Relaxed point defects in BaZnS2 (Pnma)

Each is one defect in a periodic cell, named by the atoms that it adds and removes. Nearby atoms may have rearranged, and its site needn't be the most stable one. Unless it was free, the lattice is the bulk crystal's, which may come from another functional.

Sb in place of one S atom (Ba16S31SbZn16, charge -1), loosely relaxed in r2SCAN:
64
Lattice="7.0815 -8.0801 0 7.0815 8.0801 0 0 0 13.9039" pbc="T T T"
Sb 5.12 3.032 0.618
S 5.406 -5.047 0.722
S 5.372 -1.099 0.73
S 12.453 -0.916 0.732
Ba 8.755 -5.054 1.787
Ba 1.58 -1.007 1.768
Ba 8.663 -1.003 1.767
Ba 8.587 3.027 1.775
Zn 5.254 -3.072 1.946
Zn 12.339 1.06 1.948
Zn 5.236 0.879 1.957
Zn 5.235 5.185 1.955
S 3.406 -3.049 3.376
S 10.488 1.029 3.375
S 10.48 -2.945 3.465
S 3.398 0.924 3.465
S 6.966 -7.057 3.594
S 6.965 -3.042 3.593
S 6.971 0.957 3.627
S 6.97 5.099 3.625
Zn 8.804 0.994 5.039
Zn 8.802 5.065 5.039
Zn 8.781 -3 5.057
Zn 1.702 0.982 5.057
Ba 5.114 3.025 5.106
Ba 5.118 -5.057 5.182
Ba 5.125 -1.031 5.203
Ba 12.21 -0.979 5.203
S 8.904 -5.049 6.243
S 8.932 3.03 6.237
S 1.825 -1.022 6.295
S 8.912 -1 6.296
S 5.252 -3.042 7.675
S 5.26 1.011 7.658
S 12.334 1.024 7.676
S 5.264 5.05 7.659
Ba 9.059 -3.047 8.72
Ba 1.98 1.029 8.715
Ba 9.05 1.021 8.711
Ba 9.048 5.043 8.714
Zn 5.389 -5.049 8.909
Zn 5.369 -1.013 8.869
Zn 12.451 -1.004 8.869
Zn 5.371 3.03 8.861
S 7.222 -5.05 10.337
S 7.223 -1.038 10.273
S 7.219 3.028 10.291
S 7.223 7.106 10.276
S 3.661 -1.033 10.506
S 10.742 -0.987 10.506
S 3.676 3.026 10.503
S 10.749 3.03 10.533
Zn 8.975 -5.051 12.007
Zn 1.824 -1.003 11.953
Zn 8.906 -1.017 11.953
Zn 8.894 3.03 11.965
Ba 5.502 -3.05 12.142
Ba 5.539 0.957 12.06
Ba 12.584 1.032 12.144
Ba 5.541 5.101 12.056
S 8.721 -3.012 13.163
S 1.64 0.991 13.163
S 8.825 0.998 13.157
S 8.826 5.061 13.159

Sb in place of one S atom (Ba16S31SbZn16, charge +1), loosely relaxed in r2SCAN:
64
Lattice="7.0815 -8.0801 0 7.0815 8.0801 0 0 0 13.9039" pbc="T T T"
Sb 5.683 2.877 0.595
S 5.375 -1.136 0.696
S 12.52 -0.951 0.668
S 5.306 -5.093 0.762
Ba 8.679 -0.946 1.704
Ba 8.625 -5.1 1.83
Ba 1.725 -0.979 1.789
Zn 5.321 -3.077 1.949
Zn 5.562 5.196 1.949
Zn 5.305 0.749 2.008
Zn 12.399 0.971 1.956
Ba 8.93 3.175 2.075
S 10.63 -3.067 3.193
S 3.499 1.032 3.417
S 10.591 0.953 3.413
S 7.065 -2.995 3.549
S 3.613 -2.877 3.536
S 7.008 -7.111 3.605
S 7.054 1.015 3.598
S 7.084 5.164 3.694
Zn 8.955 -3.055 4.89
Zn 1.785 0.943 5.01
Zn 8.859 0.965 5.016
Ba 5.227 3.041 5.14
Zn 8.934 5.108 5.084
Ba 5.247 -5.053 5.222
Ba 12.228 -1.011 5.219
Ba 5.31 -0.973 5.285
S 8.971 -5.063 6.135
S 8.967 -1.054 6.177
S 8.973 3.016 6.185
S 1.919 -0.993 6.304
S 5.26 -3.093 7.713
S 5.303 1.003 7.741
S 12.244 1.013 7.72
S 5.183 5.072 7.669
Ba 8.899 -3.057 8.517
Ba 1.89 1.044 8.666
Ba 8.924 1.013 8.7
Ba 8.941 4.993 8.67
Zn 5.308 -1.079 8.873
Zn 12.37 -1.012 8.885
Zn 5.314 3.07 8.86
Zn 5.229 -5.091 8.979
S 7.135 -4.989 10.33
S 7.128 3.042 10.288
S 7.169 7.109 10.266
S 3.526 -1.12 10.384
S 7.142 -1.037 10.364
S 3.534 3.155 10.417
S 10.663 -0.885 10.582
S 10.596 2.914 10.662
Zn 8.874 -1.687 11.643
Zn 8.863 -5.103 11.939
Zn 1.774 -0.973 11.947
Ba 5.231 0.939 11.863
Zn 8.707 3.234 12.025
Ba 5.464 5.131 11.994
Ba 12.69 1.045 12.142
Ba 5.305 -3.069 12.16
S 1.793 1.018 13.161
S 8.819 5.199 13.223
S 8.776 -3.168 13.271
S 7.807 1.696 13.572

Sb in place of one S atom (Ba16S31SbZn16, charge +3), relaxed in r2SCAN:
64
Lattice="7.0815 -8.0801 0 7.0815 8.0801 0 0 0 13.9039" pbc="T T T"
S 5.112 -0.951 0.729
S 5.112 -5.049 0.772
S 12.368 -1.05 0.777
S 5.414 2.873 0.902
Zn 6.605 0.765 1.151
Ba 8.155 -4.958 1.424
Ba 1.833 -0.947 1.67
Ba 9.263 -1.161 1.838
Ba 9.078 3.111 1.903
Zn 5.294 -2.944 1.964
Zn 12.43 0.979 1.963
Zn 5.493 5.076 2.004
Sb 3.924 1.985 2.72
S 10.639 -3.659 3.345
S 7.24 0.925 3.377
S 7.203 -7.088 3.476
S 7.103 -2.913 3.465
S 7.162 5.158 3.526
S 3.611 -2.816 3.559
S 10.806 0.963 3.569
Zn 8.843 -3.177 4.996
Zn 8.957 0.918 4.955
Zn 8.944 5.083 5.064
Ba 5.352 -4.993 5.24
Ba 5.434 -0.936 5.242
Ba 12.441 -1.04 5.342
Zn 1.47 0.997 5.277
Ba 5.803 3.037 5.411
S 9.014 -1.12 6.122
S 8.925 2.986 6.166
S 8.838 -5.092 6.28
S 1.844 -0.993 6.278
S 5.156 -3.034 7.684
S 5.244 0.994 7.726
S 12.272 1.012 7.714
S 5.225 5.053 7.747
Ba 8.857 -3.001 8.733
Ba 8.874 0.976 8.724
Ba 1.752 0.987 8.809
Ba 8.837 4.986 8.756
Zn 5.186 -5.044 8.923
Zn 5.222 -1.049 8.904
Zn 5.26 3.023 8.919
Zn 12.272 -0.992 8.961
S 7.025 -5.01 10.354
S 7.025 -0.994 10.378
S 7.036 2.962 10.432
S 3.486 3.07 10.438
S 7.031 6.99 10.379
S 3.458 -1.104 10.467
S 10.562 -0.96 10.587
S 10.555 2.95 10.597
Zn 8.773 -5.014 11.891
Zn 1.663 -1.08 11.96
Zn 8.684 -0.981 11.987
Ba 5.121 0.967 12.003
Zn 8.714 3.044 12.033
Ba 5.291 -3.027 12.12
Ba 12.507 0.986 12.107
Ba 5.279 5.037 12.128
S 8.77 -2.999 13.136
S 1.617 1.01 13.077
S 8.64 5.029 13.262
S 8.406 0.959 13.413

Sb in place of one S atom (Ba16S31SbZn16, atomic moments summing to 0.5 μB), loosely relaxed in r2SCAN:
64
Lattice="7.0815 -8.0801 0 7.0815 8.0801 0 0 0 13.9039" pbc="T T T"
S 5.35 -5.051 0.736
S 5.377 -1.107 0.707
S 12.457 -0.912 0.705
Sb 5.195 3.032 0.673
Ba 8.623 -5.052 1.796
Ba 1.589 -1.009 1.764
Ba 8.672 -1.006 1.763
Ba 8.768 3.032 1.84
Zn 5.264 -3.052 1.954
Zn 5.277 0.816 2
Zn 12.343 1.031 1.953
Zn 5.274 5.251 2.001
S 3.437 -3.017 3.406
S 10.481 -3.009 3.392
S 3.401 0.991 3.392
S 10.519 0.995 3.405
S 6.96 -7.082 3.608
S 6.962 -3.018 3.61
S 6.998 0.976 3.615
S 6.998 5.082 3.613
Zn 8.804 -3.012 5.039
Zn 1.722 0.993 5.035
Zn 8.816 0.988 5.054
Ba 5.139 3.035 5.122
Zn 8.814 5.072 5.055
Ba 5.135 -5.05 5.207
Ba 5.122 -1.006 5.226
Ba 12.208 -1.019 5.226
S 8.924 -5.051 6.223
S 8.918 3.03 6.229
S 1.846 -1.007 6.27
S 8.93 -1.013 6.271
S 5.242 -3.043 7.678
S 5.263 1.008 7.676
S 12.323 1.023 7.679
S 5.267 5.054 7.675
Ba 9.054 -3.038 8.698
Ba 1.97 1.016 8.695
Ba 9.02 1.019 8.706
Ba 9.017 5.048 8.704
Zn 5.355 -5.05 8.905
Zn 5.354 -1.027 8.88
Zn 12.438 -0.994 8.88
Zn 5.367 3.031 8.857
S 7.206 -5.051 10.324
S 7.213 -1.055 10.285
S 7.198 3.031 10.301
S 7.215 7.122 10.286
S 3.63 -1.07 10.506
S 10.713 -0.947 10.504
S 3.656 3.029 10.495
S 10.728 3.031 10.546
Zn 8.942 -5.053 11.97
Zn 1.81 -1.012 11.966
Zn 8.894 -1.007 11.965
Ba 5.492 0.922 11.979
Zn 8.884 3.029 11.967
Ba 5.495 5.148 11.966
Ba 5.508 -3.053 12.128
Ba 12.59 1.027 12.13
S 8.804 -3.033 13.179
S 1.723 1.012 13.181
S 8.747 1.015 13.184
S 8.747 5.044 13.183

Sb in place of one S atom (Ba16S31SbZn16, charge +2, atomic moments summing to 0.6 μB), relaxed in r2SCAN:
64
Lattice="7.0815 -8.0801 0 7.0815 8.0801 0 0 0 13.9039" pbc="T T T"
S 5.703 -1.015 0.593
S 5.372 3.013 0.675
S 5.144 -4.939 0.824
S 12.202 -1.011 0.766
Ba 1.134 -1.078 1.459
Ba 8.667 -5.058 1.631
Zn 5.469 0.969 1.729
Ba 8.825 3.024 1.686
Ba 8.873 -1.068 1.758
Zn 5.33 -2.848 1.934
Zn 12.307 1.074 1.944
Zn 5.235 4.981 1.946
S 7.038 -7.065 3.474
S 10.58 -3.33 3.456
S 7.031 -3.126 3.508
S 3.512 -2.111 3.484
Sb 3.524 0.38 3.469
S 7.041 1.022 3.501
S 10.577 1.056 3.469
S 7.055 4.954 3.466
Zn 8.861 -3.099 4.998
Zn 8.853 1.077 5.007
Zn 8.744 5.226 5.05
Ba 12.311 -1.071 5.174
Zn 1.581 0.961 5.214
Ba 5.238 -5.043 5.256
Ba 5.364 3.006 5.323
Ba 5.898 -1.072 5.535
S 8.972 3.133 6.139
S 8.971 -1.013 6.175
S 8.794 -5.069 6.269
S 1.308 -1.009 6.376
S 12.272 0.997 7.647
S 5.194 -3.064 7.746
S 5.249 0.99 7.742
S 5.187 5.027 7.686
Ba 9.023 1.034 8.71
Ba 9.024 -3.047 8.753
Ba 1.902 0.997 8.789
Ba 8.984 5.061 8.762
Zn 5.32 -5.107 8.909
Zn 12.429 -1.017 8.864
Zn 5.325 3.025 8.919
Zn 5.313 -1.044 8.97
S 7.153 -5.06 10.33
S 7.206 -1.012 10.3
S 7.176 3.038 10.311
S 7.124 7.078 10.353
S 10.703 -0.992 10.49
S 3.626 3.007 10.533
S 10.698 3.033 10.522
S 3.63 -1.009 10.565
Zn 8.864 -5.073 11.935
Zn 1.769 -1.032 11.92
Zn 8.862 2.984 11.943
Zn 8.89 -1.019 11.951
Ba 5.484 -3.036 12.097
Ba 5.519 1.005 12.065
Ba 12.452 1.017 12.135
Ba 5.399 5.05 12.098
S 8.819 -3.057 13.146
S 1.594 0.995 13.136
S 8.746 5.017 13.119
S 8.833 0.993 13.183
